Relaxed structures from a DFT study of Ru(cyclo[CH2CHCHCHCHCH]) adsorbed on Ru/Si-terminated CsCl-type RuSi(110)

They can include metastable forms and reference structures, such as a clean host or a free molecule. Learned potentials proposed many of the starting structures, and made any amorphous part.

A slab (C6H7Ru33Si32), relaxed in rev-vdW-DF2 with the first 32 atoms held:
78
Lattice="10.1525 0 0 -3.3842 9.5719 0 0 0 25" pbc="T T F"
Ru 0.846 1.196 6
Si 3.384 1.196 6
Ru 5.922 1.196 6
Si 8.46 1.196 6
Si 0 3.59 6
Ru 2.538 3.59 6
Si 5.076 3.59 6
Ru 7.614 3.59 6
Ru -0.846 5.982 6
Si 1.692 5.982 6
Ru 4.23 5.982 6
Si 6.768 5.982 6
Si -1.692 8.375 6
Ru 0.846 8.375 6
Si 3.384 8.375 6
Ru 5.922 8.375 6
Si 0 0 8.072
Ru 2.538 0 8.072
Si 5.076 0 8.072
Ru 7.614 0 8.072
Ru -0.846 2.393 8.072
Si 1.692 2.393 8.072
Ru 4.23 2.393 8.072
Si 6.768 2.393 8.072
Si -1.692 4.786 8.072
Ru 0.846 4.786 8.072
Si 3.384 4.786 8.072
Ru 5.922 4.786 8.072
Ru -2.538 7.179 8.072
Si 0 7.179 8.072
Ru 2.538 7.179 8.072
Si 5.076 7.179 8.072
Ru 0.839 1.176 10.097
Ru 5.917 1.192 10.081
Ru 2.527 3.576 10.102
Ru 7.602 3.589 10.089
Ru -0.853 5.977 10.086
Ru 4.224 5.973 10.092
Ru 0.851 8.36 10.083
Ru 5.912 8.364 10.102
Si 3.388 1.201 10.182
Si 8.457 1.217 10.196
Si 0.001 3.591 10.189
Si 5.081 3.598 10.177
Si 1.697 5.987 10.175
Si 6.772 5.987 10.182
Si -1.67 8.38 10.204
Si 3.384 8.376 10.179
Ru 2.583 0.027 12.141
Ru 7.58 0.013 12.126
Ru -0.831 2.419 12.137
Ru 4.265 2.42 12.118
Ru 0.855 4.83 12.12
Ru 5.924 4.807 12.129
Ru -2.526 7.171 12.134
Ru 2.554 7.181 12.128
Si 6.67 9.476 12.206
Si 1.667 9.56 12.244
Si 6.813 2.421 12.264
Si 1.76 2.509 12.341
Si 3.389 4.794 12.281
Si 8.461 4.763 12.252
Si 0.006 7.23 12.263
Si 5.065 7.169 12.284
Ru 0.814 1.014 14.016
H 0.132 3.564 15.301
H 3.428 0.822 15.399
C 0.517 2.567 15.529
H 2.587 3.175 15.52
C 2.372 1.029 15.583
H 8.667 1.687 15.722
C -0.409 1.52 15.788
H -1.538 8.483 15.765
C -1.892 9.515 15.816
C 0.09 0.197 15.953
C 1.949 2.421 16.005
H 6.163 8.934 16.052
H 2.042 2.57 17.104

A slab (C6H7Ru33Si32), relaxed in rev-vdW-DF2 with the first 32 atoms held:
78
Lattice="10.1525 0 0 -3.3842 9.5719 0 0 0 25" pbc="T T F"
Ru 0.846 1.196 6
Si 3.384 1.196 6
Ru 5.922 1.196 6
Si 8.46 1.196 6
Si 0 3.59 6
Ru 2.538 3.59 6
Si 5.076 3.59 6
Ru 7.614 3.59 6
Ru -0.846 5.982 6
Si 1.692 5.982 6
Ru 4.23 5.982 6
Si 6.768 5.982 6
Si -1.692 8.375 6
Ru 0.846 8.375 6
Si 3.384 8.375 6
Ru 5.922 8.375 6
Si 0 0 8.072
Ru 2.538 0 8.072
Si 5.076 0 8.072
Ru 7.614 0 8.072
Ru -0.846 2.393 8.072
Si 1.692 2.393 8.072
Ru 4.23 2.393 8.072
Si 6.768 2.393 8.072
Si -1.692 4.786 8.072
Ru 0.846 4.786 8.072
Si 3.384 4.786 8.072
Ru 5.922 4.786 8.072
Ru -2.538 7.179 8.072
Si 0 7.179 8.072
Ru 2.538 7.179 8.072
Si 5.076 7.179 8.072
Ru 0.847 1.207 10.082
Ru 5.899 1.202 10.138
Ru 2.566 3.566 10.124
Ru 7.601 3.584 10.099
Ru -0.847 5.976 10.069
Ru 4.219 5.976 10.082
Ru 0.847 8.373 10.1
Ru 5.926 8.374 10.072
Si 3.387 1.201 10.212
Si 8.471 1.203 10.188
Si -0.004 3.595 10.178
Si 5.077 3.586 10.229
Si 1.69 5.99 10.181
Si 6.78 5.997 10.158
Si -1.694 8.368 10.155
Si 3.383 8.364 10.183
Ru -0.833 2.414 12.127
Ru 0.834 4.805 12.11
Ru 5.937 4.886 12.113
Ru -2.513 7.188 12.112
Ru 2.546 7.171 12.14
Ru -0.908 9.551 12.105
Si 1.691 2.408 12.222
Si 3.367 4.794 12.206
Si 1.528 9.448 12.248
Ru 4.278 9.554 12.161
Ru 4.212 2.451 12.289
Si 6.829 2.607 12.276
Si -1.676 4.823 12.318
Si -0.01 7.167 12.326
Si 5.103 7.249 12.284
Si 6.733 9.554 12.27
Ru 6.264 0.989 13.879
H 5.439 4.454 14.514
C 4.006 2.806 14.577
H 3.108 0.83 14.694
H 3.029 3.296 14.671
C 4.005 1.414 14.933
C 5.183 3.579 15.147
C 6.391 2.679 15.295
H 7.367 3.17 15.352
C 5.002 0.757 15.7
C 6.242 1.422 15.961
H 4.91 4.001 16.137
H 1.438 9.315 16.06
H 7.022 0.956 16.564

A slab (C6H7Ru33Si32), relaxed in rev-vdW-DF2 with the first 32 atoms held:
78
Lattice="10.1525 0 0 -3.3842 9.5719 0 0 0 25" pbc="T T F"
Ru 0.846 1.196 6
Si 3.384 1.196 6
Ru 5.922 1.196 6
Si 8.46 1.196 6
Si 0 3.59 6
Ru 2.538 3.59 6
Si 5.076 3.59 6
Ru 7.614 3.59 6
Ru -0.846 5.982 6
Si 1.692 5.982 6
Ru 4.23 5.982 6
Si 6.768 5.982 6
Si -1.692 8.375 6
Ru 0.846 8.375 6
Si 3.384 8.375 6
Ru 5.922 8.375 6
Si 0 0 8.072
Ru 2.538 0 8.072
Si 5.076 0 8.072
Ru 7.614 0 8.072
Ru -0.846 2.393 8.072
Si 1.692 2.393 8.072
Ru 4.23 2.393 8.072
Si 6.768 2.393 8.072
Si -1.692 4.786 8.072
Ru 0.846 4.786 8.072
Si 3.384 4.786 8.072
Ru 5.922 4.786 8.072
Ru -2.538 7.179 8.072
Si 0 7.179 8.072
Ru 2.538 7.179 8.072
Si 5.076 7.179 8.072
Ru 0.855 1.209 10.101
Ru 5.917 1.21 10.086
Ru 2.544 3.598 10.092
Ru 7.619 3.595 10.085
Ru -0.832 5.982 10.087
Ru 4.241 5.997 10.101
Ru 0.849 8.382 10.085
Ru 5.934 8.393 10.096
Si 3.382 1.193 10.182
Si 8.438 1.192 10.2
Si -0.003 3.586 10.182
Si 5.07 3.583 10.176
Si 1.688 5.974 10.176
Si 6.766 5.98 10.186
Si -1.689 8.353 10.2
Si 3.382 8.372 10.185
Ru 4.213 2.388 12.129
Ru 9.289 2.407 12.131
Ru 5.91 4.745 12.118
Ru 0.847 4.768 12.13
Ru 7.602 7.141 12.139
Ru 2.504 7.154 12.118
Ru 4.198 9.548 12.138
Ru -0.826 9.56 12.131
Si 5.097 0.008 12.249
Si 0.07 0.098 12.195
Si -1.692 4.809 12.249
Si 6.759 2.344 12.264
Si 1.7 2.405 12.282
Si 3.38 4.779 12.281
Si 5.003 7.074 12.35
Si -0.044 7.154 12.265
Ru 6.019 8.521 14.029
H 6.865 6.012 15.321
H 3.363 8.48 15.303
H 4.379 6.204 15.447
C 6.393 6.972 15.539
C 4.424 8.359 15.529
H 8.145 0.941 15.773
H -1.847 8.015 15.794
C 7.218 8.091 15.829
C 5.198 9.514 15.818
C 4.938 7.001 15.96
C 6.606 9.37 15.997
H 0.462 0.684 16.129
H 4.815 6.833 17.054

A slab (C6H7Ru33Si32), relaxed in rev-vdW-DF2 with the first 32 atoms held:
78
Lattice="10.1525 0 0 -3.3842 9.5719 0 0 0 25" pbc="T T F"
Ru 0.846 1.196 6
Si 3.384 1.196 6
Ru 5.922 1.196 6
Si 8.46 1.196 6
Si 0 3.59 6
Ru 2.538 3.59 6
Si 5.076 3.59 6
Ru 7.614 3.59 6
Ru -0.846 5.982 6
Si 1.692 5.982 6
Ru 4.23 5.982 6
Si 6.768 5.982 6
Si -1.692 8.375 6
Ru 0.846 8.375 6
Si 3.384 8.375 6
Ru 5.922 8.375 6
Si 0 0 8.072
Ru 2.538 0 8.072
Si 5.076 0 8.072
Ru 7.614 0 8.072
Ru -0.846 2.393 8.072
Si 1.692 2.393 8.072
Ru 4.23 2.393 8.072
Si 6.768 2.393 8.072
Si -1.692 4.786 8.072
Ru 0.846 4.786 8.072
Si 3.384 4.786 8.072
Ru 5.922 4.786 8.072
Ru -2.538 7.179 8.072
Si 0 7.179 8.072
Ru 2.538 7.179 8.072
Si 5.076 7.179 8.072
Ru 0.855 1.196 10.077
Ru 5.918 1.2 10.094
Ru 2.541 3.587 10.101
Ru 7.619 3.588 10.106
Ru -0.86 5.992 10.09
Ru 4.234 5.974 10.077
Ru 0.849 8.37 10.106
Ru 5.905 8.388 10.075
Si 3.384 1.197 10.189
Si 8.455 1.193 10.171
Si 0.008 3.595 10.193
Si 5.075 3.588 10.189
Si 1.689 5.972 10.193
Si 6.761 5.984 10.185
Si -1.696 8.38 10.185
Si 3.385 8.381 10.171
Ru 2.532 0.008 12.13
Ru 7.603 0.007 12.128
Ru 9.325 2.333 12.114
Ru 4.243 2.383 12.136
Ru 0.831 4.796 12.14
Ru 5.911 4.788 12.13
Ru 2.599 7.18 12.116
Ru 7.588 7.196 12.126
Si 6.755 9.512 12.249
Si 1.701 2.427 12.258
Si 6.774 2.388 12.292
Si 8.411 4.606 12.305
Si 3.354 4.765 12.258
Si 5.127 7.211 12.25
Si 0.151 7.284 12.311
Si 1.697 9.567 12.291
Ru -1.043 6.116 14.019
H -0.877 3.437 15.254
H 1.48 6.973 15.283
H 1.372 4.49 15.42
C -0.776 4.492 15.52
C 0.542 6.47 15.533
H 7.218 4.752 15.787
C 8.203 5.222 15.833
H -0.531 8.36 15.821
C -0.587 7.27 15.851
C 0.572 5.02 15.96
C -1.86 6.638 16.009
H 7.395 7.234 16.179
H 0.759 4.887 17.048

A slab (C6H7Ru33Si32), relaxed in rev-vdW-DF2 with the first 32 atoms held:
78
Lattice="10.1525 0 0 -3.3842 9.5719 0 0 0 25" pbc="T T F"
Ru 0.846 1.196 6
Si 3.384 1.196 6
Ru 5.922 1.196 6
Si 8.46 1.196 6
Si 0 3.59 6
Ru 2.538 3.59 6
Si 5.076 3.59 6
Ru 7.614 3.59 6
Ru -0.846 5.982 6
Si 1.692 5.982 6
Ru 4.23 5.982 6
Si 6.768 5.982 6
Si -1.692 8.375 6
Ru 0.846 8.375 6
Si 3.384 8.375 6
Ru 5.922 8.375 6
Si 0 0 8.072
Ru 2.538 0 8.072
Si 5.076 0 8.072
Ru 7.614 0 8.072
Ru -0.846 2.393 8.072
Si 1.692 2.393 8.072
Ru 4.23 2.393 8.072
Si 6.768 2.393 8.072
Si -1.692 4.786 8.072
Ru 0.846 4.786 8.072
Si 3.384 4.786 8.072
Ru 5.922 4.786 8.072
Ru -2.538 7.179 8.072
Si 0 7.179 8.072
Ru 2.538 7.179 8.072
Si 5.076 7.179 8.072
Ru 0.9 1.154 10.123
Ru 5.881 1.18 10.108
Ru 2.515 3.604 10.056
Ru 7.607 3.566 10.095
Ru -0.853 5.982 10.086
Ru 4.247 5.979 10.068
Ru 0.806 8.386 10.133
Ru 5.938 8.377 10.095
Si 3.385 1.212 10.234
Si 8.449 1.201 10.195
Si -0.005 3.609 10.164
Si 5.081 3.595 10.198
Si 1.692 5.973 10.155
Si 6.774 5.98 10.168
Si -1.683 8.379 10.223
Si 3.419 8.382 10.185
Ru 7.643 0.024 12.137
Ru -0.774 2.398 12.105
Ru 0.836 4.816 12.126
Ru 5.953 4.818 12.128
Ru 2.571 7.111 12.09
Ru 7.619 7.156 12.131
Si 1.702 2.437 12.177
Ru 4.13 2.504 12.159
Si 0.002 7.158 12.213
Si 1.737 9.361 12.216
Si 6.771 9.56 12.221
Ru 2.582 0.022 12.338
Si -1.667 4.78 12.325
Si 3.389 4.777 12.251
Si 5.081 7.222 12.267
Si 7.032 2.58 12.497
Ru 5.504 1.351 13.834
C 2.252 0.483 14.622
C -0.147 9.049 14.61
H 2.133 2.674 14.686
H -0.478 8.009 14.671
H 1.218 0.161 14.765
C 1.232 9.303 15.094
C 2.588 1.828 15.228
H 1.848 8.424 15.292
C 4.059 2.058 15.465
C 4.886 0.95 15.799
H 4.326 3.038 15.868
H 2.09 1.843 16.224
H 5.757 1.036 16.455
